Relaxed structures: Al0.9375Ga0.0625P/Al0.375Ga0.625P on GaP(001)

Each layer is strained to the substrate's lattice, and an alloy is one quasirandom cell.

A superlattice of the two layers (Al32Ga16P48), relaxed in r2SCAN:
96
Lattice="7.6863 0 0 0 7.6863 0 0 0 32.8432" pbc="T T T"
Al 0 -0.001 0.688
Al 3.843 0 0.689
Al 0 3.843 0.689
Al 3.843 3.844 0.691
P 1.921 3.844 2.062
P 5.765 3.845 2.061
P 1.921 7.685 2.061
P 5.765 7.685 2.06
Al 1.921 1.921 3.433
Al 5.765 1.921 3.432
Al 1.921 5.765 3.434
Al 5.765 5.765 3.434
P 3.844 1.922 4.806
P 7.685 1.921 4.806
P 0 5.765 4.805
P 3.843 5.765 4.805
Al 0 3.844 6.177
Al 3.843 3.844 6.177
Al 0 7.685 6.177
Al 3.843 7.685 6.177
P 1.922 0 7.548
P 5.765 0.002 7.548
P 1.922 3.843 7.548
P 5.765 3.841 7.548
Al 1.921 1.921 8.919
Al 5.765 1.921 8.921
Al 1.921 5.765 8.918
Ga 5.765 5.765 8.919
P 0 1.921 10.291
P 3.843 1.921 10.29
P 0.001 5.765 10.291
P 3.842 5.765 10.291
Al 3.845 0 11.662
Al 7.685 0 11.662
Al 3.845 3.843 11.66
Al 7.685 3.843 11.662
P 5.765 0 13.036
P 1.923 3.844 13.031
P 5.763 3.843 13.034
P 1.922 7.685 13.033
Al 1.921 1.923 14.405
Al 5.765 1.923 14.407
Al 1.921 5.763 14.404
Al 5.765 5.763 14.404
P 0 1.921 15.775
P 3.843 1.922 15.774
P 0 5.765 15.771
P 3.843 5.765 15.771
Ga 0 3.847 17.142
Ga 3.843 3.847 17.141
Al 0 7.683 17.142
Ga 3.843 7.684 17.142
P 1.922 0 18.509
P 5.764 0 18.509
P 1.922 3.842 18.507
P 5.764 3.842 18.507
Al 1.924 1.922 19.876
Al 5.762 1.922 19.875
Ga 1.924 5.762 19.871
Ga 5.762 5.762 19.871
P 0 1.921 21.24
P 3.843 1.923 21.243
P 0 5.765 21.239
P 3.843 5.765 21.242
Al 3.843 0.001 22.61
Al 0 3.844 22.604
Ga 3.843 3.847 22.609
Al 0 7.685 22.608
P 1.921 3.845 23.971
P 5.765 3.845 23.971
P 1.922 7.685 23.973
P 5.765 7.685 23.973
Ga 1.923 1.924 25.337
Ga 5.763 1.924 25.337
Ga 1.923 5.762 25.338
Ga 5.763 5.762 25.338
P 0 1.922 26.7
P 3.843 1.922 26.702
P 0 5.764 26.698
P 3.843 5.764 26.7
Ga 0 3.846 28.061
Ga 3.843 3.846 28.062
Al 0 7.683 28.062
Ga 3.843 7.684 28.062
P 1.921 0 29.428
P 5.765 0 29.427
P 1.922 3.842 29.427
P 5.765 3.842 29.427
Al 1.923 1.921 30.795
Al 5.763 1.921 30.795
Ga 1.923 5.763 30.792
Ga 5.763 5.763 30.792
P 0 1.922 32.162
P 3.843 1.923 32.165
P 0 5.764 32.162
P 3.843 5.764 32.164
